Relaxed structures from a DFT study of the reaction Si2H6(g) → Si2H5* + H* (dissociative adsorption) at the two atoms of one dimer (bare Ge and bare Ge) on clean Ge(001)-2×1

They can include metastable forms and reference structures, such as a clean host or a free molecule. Learned potentials proposed many of the starting structures, and made any amorphous part.

A slab (Ge112H38Si2), relaxed in r2SCAN+rVV10 with the first 64 atoms held:
152
Lattice="16.001 0 0 0 16.001 0 0 0 27.5" pbc="T T F"
H 2 0.829 6
H 6 0.829 6
H 10.001 0.829 6
H 14.001 0.829 6
H 2 3.171 6
H 6 3.171 6
H 10.001 3.171 6
H 14.001 3.171 6
H 2 4.829 6
H 6 4.829 6
H 10.001 4.829 6
H 14.001 4.829 6
H 2 7.171 6
H 6 7.171 6
H 10.001 7.171 6
H 14.001 7.171 6
H 2 8.83 6
H 6 8.83 6
H 10.001 8.83 6
H 14.001 8.83 6
H 2 11.172 6
H 6 11.172 6
H 10.001 11.172 6
H 14.001 11.172 6
H 2 12.83 6
H 6 12.83 6
H 10.001 12.83 6
H 14.001 12.83 6
H 2 15.172 6
H 6 15.172 6
H 10.001 15.172 6
H 14.001 15.172 6
Ge 2 2 7
Ge 6 2 7
Ge 10.001 2 7
Ge 14.001 2 7
Ge 2 6 7
Ge 6 6 7
Ge 10.001 6 7
Ge 14.001 6 7
Ge 2 10.001 7
Ge 6 10.001 7
Ge 10.001 10.001 7
Ge 14.001 10.001 7
Ge 2 14.001 7
Ge 6 14.001 7
Ge 10.001 14.001 7
Ge 14.001 14.001 7
Ge 0 2 8.414
Ge 4 2 8.414
Ge 8.001 2 8.414
Ge 12.001 2 8.414
Ge 0 6 8.414
Ge 4 6 8.414
Ge 8.001 6 8.414
Ge 12.001 6 8.414
Ge 0 10.001 8.414
Ge 4 10.001 8.414
Ge 8.001 10.001 8.414
Ge 12.001 10.001 8.414
Ge 0 14.001 8.414
Ge 4 14.001 8.414
Ge 8.001 14.001 8.414
Ge 12.001 14.001 8.414
Ge 4.065 0 9.825
Ge 7.99 0.001 9.825
Ge 12.063 0 9.824
Ge 15.989 0 9.827
Ge 4.014 4.001 9.826
Ge 7.942 4.001 9.826
Ge 12.016 3.996 9.819
Ge 15.937 4 9.824
Ge 4.062 8 9.823
Ge 7.987 8.001 9.823
Ge 12.062 8 9.82
Ge 15.982 8.002 9.822
Ge 4.015 12 9.827
Ge 7.943 12 9.826
Ge 12.018 12.004 9.818
Ge 15.938 12.001 9.825
Ge 2.035 0.004 11.148
Ge 10.033 -0.001 11.149
Ge 1.966 4.004 11.146
Ge 9.978 3.993 11.142
Ge 2.026 8.005 11.137
Ge 10.032 8 11.139
Ge 1.968 12.001 11.147
Ge 9.981 12.003 11.14
Ge 6.033 0 11.331
Ge 14.03 -0.001 11.329
Ge 5.972 4.002 11.331
Ge 13.967 3.998 11.326
Ge 6.028 8.001 11.328
Ge 14.025 8.001 11.327
Ge 5.973 11.999 11.332
Ge 13.968 12.002 11.328
Ge 2.001 2.006 12.54
Ge 10 1.998 12.541
Ge 1.988 6.011 12.528
Ge 10.001 5.992 12.515
Ge 1.993 9.997 12.537
Ge 10.003 10.006 12.516
Ge 2 14.002 12.536
Ge 10.001 13.999 12.534
Ge 6.002 2.002 12.791
Ge 13.997 1.999 12.788
Ge 6.002 6.003 12.792
Ge 13.98 5.999 12.784
Ge 6.005 9.998 12.793
Ge 13.98 10.001 12.787
Ge 6.004 14 12.792
Ge 13.995 14.001 12.791
Ge 3.919 1.871 14.135
Ge 11.915 1.87 14.133
Ge 0.081 2.125 14.128
Ge 8.084 2.133 14.137
Ge 0.067 5.86 14.117
Ge 8.117 5.877 14.084
Ge 3.899 6.122 14.112
Ge 11.897 6.142 14.127
Ge 3.909 9.875 14.128
Ge 11.896 9.86 14.132
Ge 0.067 10.136 14.12
Ge 8.12 10.127 14.085
Ge 0.082 13.872 14.127
Ge 8.09 13.869 14.13
Ge 3.916 14.13 14.13
Ge 11.909 14.129 14.132
Ge 8.987 0.002 14.919
Ge 3.01 3.995 14.919
Ge 11.014 4.004 14.902
Ge 0.93 7.996 14.911
Ge 3.011 12.004 14.919
Ge 11.003 11.997 14.908
Ge 0.983 15.999 14.916
Ge 8.949 8.001 15.03
H 6.064 8.131 15.47
Ge 11.377 0 15.743
Ge 0.615 3.999 15.74
Ge 8.63 4.023 15.722
Ge 3.322 7.993 15.712
Ge 0.617 11.999 15.739
Ge 8.616 11.982 15.726
Ge 3.374 15.999 15.744
Ge 11.411 7.997 15.792
H 8.071 7.928 16.746
H 5.535 4.962 16.864
Si 6.51 7.968 16.868
H 6.266 9.209 17.644
Si 5.844 5.974 17.906
H 4.633 6.248 18.718
H 6.933 5.482 18.783

A slab (Ge112H38Si2), relaxed in r2SCAN+rVV10 with the first 64 atoms held:
152
Lattice="16.001 0 0 0 16.001 0 0 0 27.5" pbc="T T F"
H 2 0.829 6
H 6 0.829 6
H 10.001 0.829 6
H 14.001 0.829 6
H 2 3.171 6
H 6 3.171 6
H 10.001 3.171 6
H 14.001 3.171 6
H 2 4.829 6
H 6 4.829 6
H 10.001 4.829 6
H 14.001 4.829 6
H 2 7.171 6
H 6 7.171 6
H 10.001 7.171 6
H 14.001 7.171 6
H 2 8.83 6
H 6 8.83 6
H 10.001 8.83 6
H 14.001 8.83 6
H 2 11.172 6
H 6 11.172 6
H 10.001 11.172 6
H 14.001 11.172 6
H 2 12.83 6
H 6 12.83 6
H 10.001 12.83 6
H 14.001 12.83 6
H 2 15.172 6
H 6 15.172 6
H 10.001 15.172 6
H 14.001 15.172 6
Ge 2 2 7
Ge 6 2 7
Ge 10.001 2 7
Ge 14.001 2 7
Ge 2 6 7
Ge 6 6 7
Ge 10.001 6 7
Ge 14.001 6 7
Ge 2 10.001 7
Ge 6 10.001 7
Ge 10.001 10.001 7
Ge 14.001 10.001 7
Ge 2 14.001 7
Ge 6 14.001 7
Ge 10.001 14.001 7
Ge 14.001 14.001 7
Ge 0 2 8.414
Ge 4 2 8.414
Ge 8.001 2 8.414
Ge 12.001 2 8.414
Ge 0 6 8.414
Ge 4 6 8.414
Ge 8.001 6 8.414
Ge 12.001 6 8.414
Ge 0 10.001 8.414
Ge 4 10.001 8.414
Ge 8.001 10.001 8.414
Ge 12.001 10.001 8.414
Ge 0 14.001 8.414
Ge 4 14.001 8.414
Ge 8.001 14.001 8.414
Ge 12.001 14.001 8.414
Ge 4.065 0 9.824
Ge 7.989 0.001 9.825
Ge 12.065 0 9.824
Ge 15.989 0.001 9.826
Ge 4.013 4 9.824
Ge 7.94 4 9.824
Ge 12.017 3.997 9.821
Ge 15.935 4 9.823
Ge 4.063 8.001 9.822
Ge 7.989 8.001 9.824
Ge 12.062 8.001 9.823
Ge 15.984 8.002 9.823
Ge 4.012 12.001 9.825
Ge 7.939 12 9.825
Ge 12.013 12.001 9.824
Ge 15.934 12.001 9.824
Ge 2.035 0.003 11.145
Ge 10.034 -0.002 11.146
Ge 1.965 4.002 11.142
Ge 9.976 3.996 11.141
Ge 2.029 8.006 11.138
Ge 10.032 7.999 11.145
Ge 1.965 12.002 11.143
Ge 9.971 11.995 11.148
Ge 6.032 0 11.33
Ge 14.031 -0.001 11.33
Ge 5.971 4.001 11.327
Ge 13.969 4.003 11.331
Ge 6.031 8 11.327
Ge 14.028 8.001 11.328
Ge 5.97 12.002 11.328
Ge 13.968 11.999 11.331
Ge 2 2.005 12.537
Ge 10.002 1.999 12.536
Ge 1.992 6.007 12.523
Ge 9.997 5.992 12.521
Ge 1.995 10.002 12.533
Ge 9.991 9.998 12.538
Ge 1.999 14.002 12.533
Ge 10 13.998 12.533
Ge 5.999 2.002 12.789
Ge 13.999 2 12.788
Ge 5.999 6 12.787
Ge 13.989 6.004 12.792
Ge 5.998 10.001 12.787
Ge 13.988 9.999 12.792
Ge 6 14.001 12.792
Ge 13.997 14.001 12.792
Ge 3.916 1.875 14.131
Ge 11.916 1.869 14.13
Ge 0.084 2.129 14.129
Ge 8.084 2.128 14.129
Ge 0.083 5.873 14.123
Ge 8.103 5.87 14.091
Ge 3.904 6.133 14.109
Ge 11.899 6.145 14.128
Ge 3.912 9.875 14.122
Ge 11.901 9.859 14.136
Ge 0.079 10.13 14.126
Ge 8.089 10.137 14.112
Ge 0.085 13.872 14.127
Ge 8.087 13.87 14.128
Ge 3.912 14.131 14.128
Ge 11.909 14.127 14.13
Ge 0.985 0 14.914
Ge 8.986 -0.001 14.918
Ge 3.011 4.005 14.911
Ge 11.02 4.004 14.901
Ge 0.982 8.002 14.918
Ge 3.009 12.001 14.913
Ge 11.005 11.995 14.908
Ge 8.925 8.001 15.007
Ge 3.375 0.002 15.742
Ge 11.378 -0.001 15.741
Ge 0.621 4.004 15.738
Ge 8.634 4.01 15.715
Ge 3.382 8 15.728
Ge 0.619 11.999 15.74
Ge 8.619 11.995 15.736
Ge 11.378 8 15.777
H 5.694 5.353 16.577
H 7.87 8.018 16.679
Si 6.074 5.711 17.967
H 9.205 6.532 18.039
Si 7.886 7.201 17.98
H 4.918 6.349 18.645
H 6.477 4.491 18.709
H 7.8 8.237 19.039

A slab (Ge112H38Si2), relaxed in r2SCAN+rVV10 with the first 64 atoms held:
152
Lattice="16.001 0 0 0 16.001 0 0 0 27.5" pbc="T T F"
H 2 0.829 6
H 6 0.829 6
H 10.001 0.829 6
H 14.001 0.829 6
H 2 3.171 6
H 6 3.171 6
H 10.001 3.171 6
H 14.001 3.171 6
H 2 4.829 6
H 6 4.829 6
H 10.001 4.829 6
H 14.001 4.829 6
H 2 7.171 6
H 6 7.171 6
H 10.001 7.171 6
H 14.001 7.171 6
H 2 8.83 6
H 6 8.83 6
H 10.001 8.83 6
H 14.001 8.83 6
H 2 11.172 6
H 6 11.172 6
H 10.001 11.172 6
H 14.001 11.172 6
H 2 12.83 6
H 6 12.83 6
H 10.001 12.83 6
H 14.001 12.83 6
H 2 15.172 6
H 6 15.172 6
H 10.001 15.172 6
H 14.001 15.172 6
Ge 2 2 7
Ge 6 2 7
Ge 10.001 2 7
Ge 14.001 2 7
Ge 2 6 7
Ge 6 6 7
Ge 10.001 6 7
Ge 14.001 6 7
Ge 2 10.001 7
Ge 6 10.001 7
Ge 10.001 10.001 7
Ge 14.001 10.001 7
Ge 2 14.001 7
Ge 6 14.001 7
Ge 10.001 14.001 7
Ge 14.001 14.001 7
Ge 0 2 8.414
Ge 4 2 8.414
Ge 8.001 2 8.414
Ge 12.001 2 8.414
Ge 0 6 8.414
Ge 4 6 8.414
Ge 8.001 6 8.414
Ge 12.001 6 8.414
Ge 0 10.001 8.414
Ge 4 10.001 8.414
Ge 8.001 10.001 8.414
Ge 12.001 10.001 8.414
Ge 0 14.001 8.414
Ge 4 14.001 8.414
Ge 8.001 14.001 8.414
Ge 12.001 14.001 8.414
Ge 4.063 0.001 9.823
Ge 7.989 0 9.825
Ge 12.063 0 9.824
Ge 15.987 0 9.825
Ge 4.012 4 9.824
Ge 7.939 4 9.824
Ge 12.015 3.998 9.822
Ge 15.937 4 9.823
Ge 4.063 8 9.823
Ge 7.989 8.001 9.824
Ge 12.063 8 9.823
Ge 15.987 8.001 9.825
Ge 4.014 12 9.824
Ge 7.941 12 9.825
Ge 12.018 12.002 9.821
Ge 15.937 12 9.825
Ge 2.032 0 11.144
Ge 10.033 0 11.147
Ge 1.966 4.001 11.144
Ge 9.973 3.997 11.142
Ge 2.033 8.002 11.144
Ge 10.033 8.004 11.146
Ge 1.968 12 11.145
Ge 9.978 12.001 11.141
Ge 6.03 0.003 11.326
Ge 14.03 -0.001 11.33
Ge 5.97 4 11.327
Ge 13.97 4 11.329
Ge 6.03 8.002 11.326
Ge 14.029 8.001 11.329
Ge 5.971 12 11.328
Ge 13.97 11.999 11.332
Ge 1.998 2 12.534
Ge 9.999 2 12.538
Ge 1.997 6.001 12.533
Ge 9.995 5.996 12.523
Ge 1.999 10 12.536
Ge 9.999 10.009 12.53
Ge 1.998 14 12.533
Ge 10.002 13.998 12.532
Ge 5.999 2.002 12.788
Ge 13.997 2 12.79
Ge 5.997 6.001 12.786
Ge 13.993 6 12.789
Ge 6 10 12.789
Ge 13.99 9.998 12.794
Ge 5.996 14.004 12.784
Ge 13.998 14.001 12.791
Ge 3.913 1.873 14.127
Ge 11.911 1.872 14.133
Ge 0.083 2.127 14.127
Ge 8.082 2.134 14.132
Ge 0.082 5.871 14.126
Ge 8.096 5.865 14.096
Ge 3.912 6.13 14.126
Ge 11.903 6.133 14.122
Ge 3.916 9.874 14.13
Ge 11.903 9.861 14.139
Ge 0.081 10.127 14.127
Ge 8.101 10.133 14.099
Ge 0.084 13.87 14.128
Ge 8.082 13.879 14.116
Ge 3.913 14.132 14.127
Ge 11.911 14.128 14.131
Ge 8.983 0.005 14.914
Ge 3.013 4.002 14.914
Ge 11.007 4.003 14.906
Ge 0.981 7.999 14.918
Ge 3.015 12.003 14.916
Ge 11.013 11.998 14.915
Ge 0.984 15.999 14.915
Ge 8.934 7.996 14.994
Ge 3.375 0.002 15.739
Ge 11.372 -0.001 15.74
Ge 0.622 4 15.738
Ge 8.619 4.015 15.731
Ge 3.376 8 15.739
Ge 0.624 11.998 15.738
Ge 8.616 12.008 15.715
Ge 11.384 7.987 15.766
H 8.039 7.833 16.728
H 6.476 9.62 17.129
Si 7.486 8.776 17.808
H 10.334 10.215 17.786
H 6.821 7.841 18.75
Si 9.283 9.915 18.787
H 8.786 11.168 19.405
H 9.852 9.033 19.839
